Relaxed structures: R-3m Bi(01-15) on P4mm PbTiO3(100)

3 cells of Bi(01-15) on 6 of PbTiO3(100), with [12-3-1] along [010]; the film is strained by −2.4% and −4.9% in the plane and +3.8% along its normal. The learned potential PET-MAD placed the film on the substrate, for up to three pairs of terminations. DFT then relaxed up to 6 Å on each side of the interface, with the rest of the substrate held and the rest of the film rigid, and the same atoms of each slab alone.

The interface (Bi36O90Pb30Ti30), relaxed in r2SCAN+rVV10:
186
Lattice="-7.7907 0 0 -3.8953 -12.3988 0 0 0 44.8" pbc="T T F"
O -9.741 -9.818 6.835
O -5.845 -9.818 6.835
Pb -7.781 -8.439 6.847
Pb -3.886 -8.439 6.847
O -5.845 -5.685 6.835
O -1.95 -5.685 6.835
Pb -7.781 -4.306 6.847
Pb -3.886 -4.306 6.847
O -5.845 -1.552 6.835
O -1.95 -1.552 6.835
Pb -7.781 -0.173 6.847
Pb -3.886 -0.173 6.847
O -9.745 -11.96 8.696
O -5.849 -11.96 8.696
Ti -9.735 -10.185 8.683
Ti -5.839 -10.185 8.683
O -7.793 -9.82 8.715
O -3.898 -9.82 8.715
O -9.745 -7.827 8.696
O -5.849 -7.827 8.696
Ti -5.839 -6.052 8.683
Ti -1.944 -6.052 8.683
O -7.793 -5.687 8.715
O -3.898 -5.687 8.715
O -5.849 -3.694 8.696
O -1.954 -3.694 8.696
Ti -5.839 -1.919 8.683
Ti -1.944 -1.919 8.683
O -7.793 -1.554 8.715
O -3.898 -1.554 8.715
O -9.742 -9.84 10.687
O -5.847 -9.84 10.687
Pb -7.783 -8.28 10.711
Pb -3.888 -8.28 10.711
O -5.847 -5.707 10.687
O -1.951 -5.707 10.687
Pb -7.783 -4.147 10.711
Pb -3.888 -4.147 10.711
O -5.847 -1.575 10.687
O -1.951 -1.575 10.687
Pb -7.783 -0.014 10.711
Pb -3.887 -0.014 10.711
O -9.738 -11.956 12.621
O -5.843 -11.956 12.621
Ti -9.738 -10.168 12.621
Ti -5.843 -10.168 12.621
O -7.791 -9.856 12.621
O -3.895 -9.856 12.621
O -9.738 -7.822 12.621
O -5.843 -7.822 12.621
Ti -5.843 -6.035 12.621
Ti -1.948 -6.035 12.621
O -7.791 -5.723 12.621
O -3.895 -5.723 12.621
O -5.843 -3.69 12.621
O -1.948 -3.69 12.621
Ti -5.843 -1.902 12.621
Ti -1.948 -1.902 12.621
O -7.791 -1.59 12.621
O -3.895 -1.59 12.621
Pb -7.791 -12.383 14.569
Pb -3.895 -12.383 14.569
O -9.738 -9.856 14.569
O -5.843 -9.856 14.569
Pb -7.791 -8.25 14.569
Pb -3.895 -8.25 14.569
O -5.843 -5.723 14.569
O -1.948 -5.723 14.569
Pb -7.791 -4.117 14.569
Pb -3.895 -4.117 14.569
O -5.843 -1.59 14.569
O -1.948 -1.59 14.569
O -9.738 -11.956 16.517
O -5.843 -11.956 16.517
Ti -9.738 -10.168 16.517
Ti -5.843 -10.168 16.517
O -7.791 -9.856 16.517
O -3.895 -9.856 16.517
O -9.738 -7.822 16.517
O -5.843 -7.822 16.517
Ti -5.843 -6.035 16.517
Ti -1.948 -6.035 16.517
O -7.791 -5.723 16.517
O -3.895 -5.723 16.517
O -5.843 -3.69 16.517
O -1.948 -3.69 16.517
Ti -5.843 -1.902 16.517
Ti -1.948 -1.902 16.517
O -7.791 -1.59 16.517
O -3.895 -1.59 16.517
Pb -7.791 -12.383 18.464
Pb -3.895 -12.383 18.464
O -9.738 -9.856 18.464
O -5.843 -9.856 18.464
Pb -7.791 -8.25 18.464
Pb -3.895 -8.25 18.464
O -5.843 -5.723 18.464
O -1.948 -5.723 18.464
Pb -7.791 -4.117 18.464
Pb -3.895 -4.117 18.464
O -5.843 -1.59 18.464
O -1.948 -1.59 18.464
O -9.736 -11.942 20.411
O -5.847 -11.936 20.409
Ti -9.736 -10.166 20.392
Ti -5.847 -10.161 20.396
O -7.79 -9.863 20.397
O -3.895 -9.863 20.418
O -9.735 -7.819 20.407
O -5.843 -7.818 20.401
Ti -5.842 -6.053 20.377
Ti -1.943 -6.055 20.376
O -7.787 -5.723 20.4
O -3.894 -5.72 20.392
O -5.84 -3.671 20.392
O -1.951 -3.66 20.409
Ti -5.846 -1.904 20.373
Ti -1.946 -1.894 20.376
O -7.791 -1.585 20.41
O -3.899 -1.578 20.407
O -1.951 -5.71 22.333
Pb -7.793 -12.319 22.43
O -9.713 -9.905 22.377
O -5.864 -9.893 22.393
O -5.823 -5.738 22.352
Pb -3.889 -4.056 22.429
O -5.84 -1.628 22.359
O -1.967 -1.571 22.353
Pb -3.899 -12.315 22.478
Pb -7.779 -8.198 22.548
Pb -3.903 -8.224 22.531
Pb -7.787 -4.041 22.47
Ti -1.955 -5.998 24.15
Ti -9.711 -10.208 24.208
Ti -5.852 -10.198 24.241
O -9.733 -7.768 24.188
Ti -5.837 -6.003 24.17
O -1.956 -3.654 24.179
Ti -5.824 -1.909 24.173
Ti -1.977 -1.876 24.175
O -9.745 -11.969 24.291
O -5.84 -11.96 24.284
O -3.893 -9.909 24.312
O -5.829 -7.767 24.273
O -7.776 -5.742 24.288
O -3.878 -5.736 24.324
O -5.847 -3.671 24.292
O -7.805 -1.635 24.308
O -3.911 -1.625 24.328
O -7.792 -9.895 24.379
Bi -9.014 -4.425 26.917
Bi -7.759 -0.296 26.883
Bi -10.422 -8.682 26.953
Bi -3.806 -5.933 27.536
Bi -5.211 -10.076 27.567
Bi -2.514 -1.781 27.592
Bi -5.519 -3.207 28.817
Bi -8.105 -11.5 28.863
Bi -6.793 -7.381 28.876
Bi -9.259 -8.878 29.709
Bi -7.937 -4.745 29.714
Bi -6.67 -0.588 29.693
Bi -3.149 -6.15 30.64
Bi -1.819 -2.02 30.749
Bi -4.454 -10.285 30.758
Bi -6.914 -11.781 31.633
Bi -5.592 -7.63 31.629
Bi -4.31 -3.506 31.577
Bi -8.547 -9.078 33.056
Bi -7.249 -4.945 33.056
Bi -5.95 -0.812 33.056
Bi -11.038 -10.567 33.949
Bi -9.739 -6.434 33.949
Bi -8.441 -2.301 33.949
Bi -6.194 -11.974 35.13
Bi -4.896 -7.841 35.13
Bi -3.597 -3.708 35.13
Bi -7.408 -9.327 35.833
Bi -6.11 -5.194 35.833
Bi -4.811 -1.062 35.833
Bi -10.385 -10.742 37.138
Bi -9.086 -6.61 37.138
Bi -7.788 -2.477 37.138
Bi -5.087 -12.224 37.931
Bi -3.789 -8.091 37.931
Bi -2.49 -3.958 37.931

The strained slab of R-3m Bi(01-15) alone (Bi36), relaxed in r2SCAN+rVV10:
36
Lattice="-7.7907 0 0 -3.8953 -12.3988 0 0 0 25.6" pbc="T T F"
Bi -10.479 -8.616 7.214
Bi -9.179 -4.483 7.215
Bi -7.881 -0.35 7.215
Bi -5.123 -10.119 8.149
Bi -3.825 -5.986 8.148
Bi -2.526 -1.853 8.148
Bi -8.148 -11.486 9.231
Bi -6.849 -7.353 9.231
Bi -5.551 -3.22 9.232
Bi -9.332 -8.858 9.984
Bi -8.033 -4.725 9.985
Bi -6.735 -0.592 9.985
Bi -4.443 -10.274 11.265
Bi -3.145 -6.141 11.265
Bi -1.846 -2.008 11.265
Bi -6.992 -11.743 12.008
Bi -5.694 -7.61 12.008
Bi -4.395 -3.477 12.008
Bi -8.6 -9.016 13.517
Bi -7.302 -4.883 13.517
Bi -6.003 -0.75 13.517
Bi -3.3 -10.505 14.409
Bi -2.001 -6.372 14.409
Bi -0.703 -2.239 14.409
Bi -6.247 -11.912 15.591
Bi -4.948 -7.779 15.591
Bi -3.65 -3.646 15.591
Bi -7.461 -9.265 16.294
Bi -6.163 -5.132 16.294
Bi -4.864 -0.999 16.294
Bi -10.437 -10.68 17.599
Bi -9.139 -6.547 17.599
Bi -7.84 -2.414 17.599
Bi -5.14 -12.161 18.391
Bi -3.841 -8.028 18.391
Bi -2.543 -3.895 18.391

The interface (Bi36O90Pb30Ti30), relaxed in r2SCAN+rVV10:
186
Lattice="-7.7907 0 0 -3.8953 -12.3988 0 0 0 44.8" pbc="T T F"
O -7.788 -9.889 6.632
O -3.892 -9.889 6.632
O -7.788 -5.756 6.632
O -3.892 -5.756 6.632
O -7.788 -1.623 6.632
O -3.892 -1.623 6.632
O -9.738 -11.931 6.742
O -5.842 -11.931 6.742
O -9.738 -7.798 6.742
O -5.842 -7.798 6.742
O -5.842 -3.665 6.742
O -1.947 -3.665 6.742
Ti -9.741 -10.163 6.82
Ti -5.845 -10.163 6.82
Ti -5.845 -6.03 6.82
Ti -1.95 -6.03 6.82
Ti -5.845 -1.897 6.82
Ti -1.95 -1.897 6.82
Pb -7.791 -12.323 8.485
Pb -3.896 -12.323 8.485
Pb -7.791 -8.19 8.485
Pb -3.896 -8.19 8.485
Pb -7.791 -4.057 8.485
Pb -3.896 -4.057 8.485
O -9.738 -9.886 8.63
O -5.843 -9.886 8.63
O -5.843 -5.753 8.63
O -1.948 -5.753 8.63
O -5.843 -1.621 8.63
O -1.948 -1.621 8.63
O -9.74 -11.937 10.596
O -5.845 -11.937 10.596
Ti -9.745 -10.172 10.616
Ti -5.849 -10.172 10.616
O -7.79 -9.85 10.593
O -3.894 -9.85 10.593
O -9.74 -7.804 10.596
O -5.844 -7.804 10.596
Ti -5.849 -6.039 10.616
Ti -1.954 -6.039 10.616
O -7.79 -5.717 10.593
O -3.894 -5.717 10.593
O -5.845 -3.671 10.596
O -1.949 -3.671 10.596
Ti -5.849 -1.906 10.616
Ti -1.954 -1.906 10.616
O -7.79 -1.584 10.593
O -3.894 -1.584 10.593
Pb -7.791 -12.383 12.529
Pb -3.895 -12.383 12.529
O -9.738 -9.856 12.529
O -5.843 -9.856 12.529
Pb -7.791 -8.25 12.529
Pb -3.895 -8.25 12.529
O -5.843 -5.723 12.529
O -1.948 -5.723 12.529
Pb -7.791 -4.117 12.529
Pb -3.895 -4.117 12.529
O -5.843 -1.59 12.529
O -1.948 -1.59 12.529
O -9.738 -11.956 14.477
O -5.843 -11.956 14.477
Ti -9.738 -10.168 14.477
Ti -5.843 -10.168 14.477
O -7.791 -9.856 14.477
O -3.895 -9.856 14.477
O -9.738 -7.822 14.477
O -5.843 -7.822 14.477
Ti -5.843 -6.035 14.477
Ti -1.948 -6.035 14.477
O -7.791 -5.723 14.477
O -3.895 -5.723 14.477
O -5.843 -3.69 14.477
O -1.948 -3.69 14.477
Ti -5.843 -1.902 14.477
Ti -1.948 -1.902 14.477
O -7.791 -1.59 14.477
O -3.895 -1.59 14.477
Pb -7.791 -12.383 16.424
Pb -3.895 -12.383 16.424
O -9.738 -9.856 16.424
O -5.843 -9.856 16.424
Pb -7.791 -8.25 16.424
Pb -3.895 -8.25 16.424
O -5.843 -5.723 16.424
O -1.948 -5.723 16.424
Pb -7.791 -4.117 16.424
Pb -3.895 -4.117 16.424
O -5.843 -1.59 16.424
O -1.948 -1.59 16.424
O -9.738 -11.956 18.372
O -5.843 -11.956 18.372
Ti -9.738 -10.168 18.372
Ti -5.843 -10.168 18.372
O -7.791 -9.856 18.372
O -3.895 -9.856 18.372
O -9.738 -7.822 18.372
O -5.843 -7.822 18.372
Ti -5.843 -6.035 18.372
Ti -1.948 -6.035 18.372
O -7.791 -5.723 18.372
O -3.895 -5.723 18.372
O -5.843 -3.69 18.372
O -1.948 -3.69 18.372
Ti -5.843 -1.902 18.372
Ti -1.948 -1.902 18.372
O -7.791 -1.59 18.372
O -3.895 -1.59 18.372
Pb -11.682 -12.397 20.272
O -9.743 -9.844 20.31
O -5.849 -9.845 20.313
Pb -7.789 -8.264 20.269
Pb -3.901 -8.271 20.292
O -5.833 -5.713 20.311
O -1.955 -5.711 20.312
Pb -7.788 -4.137 20.287
Pb -3.898 -4.125 20.273
O -5.845 -1.581 20.309
O -1.939 -1.578 20.312
Pb -3.888 -0.008 20.295
O -7.799 -9.719 22.24
O -9.615 -11.966 22.296
O -5.981 -11.959 22.305
Ti -9.725 -10.19 22.299
Ti -5.862 -10.18 22.311
O -3.903 -9.941 22.318
O -9.904 -7.822 22.31
O -5.687 -7.825 22.305
Ti -5.827 -6.046 22.308
Ti -1.967 -6.04 22.304
O -7.79 -5.819 22.298
O -3.893 -5.561 22.264
O -5.982 -3.695 22.299
O -1.796 -3.691 22.309
Ti -5.842 -1.915 22.307
Ti -1.929 -1.904 22.313
O -3.887 -1.675 22.301
O -7.784 -1.455 22.261
Pb -3.857 -8.405 24.118
Pb -7.816 -4.253 24.081
O -9.7 -9.823 24.154
O -5.925 -9.82 24.168
Pb -7.83 -8.409 24.168
O -5.784 -5.687 24.162
O -1.994 -5.69 24.16
Pb -3.885 -4.301 24.213
O -5.864 -1.552 24.158
O -1.899 -1.55 24.163
Pb -3.877 -0.176 24.166
Pb -7.743 -0.131 24.16
Bi -5.386 -10.315 26.974
Bi -6.595 -6.181 27.029
Bi -7.994 -2.067 27.081
Bi -7.866 -8.822 27.816
Bi -9.179 -4.761 27.768
Bi -2.701 -0.572 27.802
Bi -9.566 -11.55 29.005
Bi -3.092 -7.453 29.001
Bi -4.359 -3.304 29.016
Bi -4.254 -10.08 29.799
Bi -5.528 -5.925 29.849
Bi -6.814 -1.786 29.831
Bi -7.162 -8.633 30.934
Bi -8.48 -4.502 30.872
Bi -1.988 -0.364 30.912
Bi -9.655 -7.135 31.747
Bi -8.363 -11.266 31.763
Bi -3.156 -3.005 31.765
Bi -3.438 -9.855 33.163
Bi -4.737 -5.722 33.163
Bi -6.035 -1.589 33.163
Bi -5.928 -8.366 34.055
Bi -7.227 -4.233 34.055
Bi -0.735 -0.1 34.055
Bi -7.577 -11.092 35.236
Bi -8.875 -6.96 35.236
Bi -2.383 -2.826 35.236
Bi -10.09 -9.606 35.939
Bi -3.598 -5.473 35.939
Bi -4.896 -1.341 35.939
Bi -3.977 -12.324 37.244
Bi -5.276 -8.191 37.244
Bi -6.574 -4.058 37.244
Bi -6.47 -10.843 38.037
Bi -7.769 -6.71 38.037
Bi -1.276 -2.577 38.037
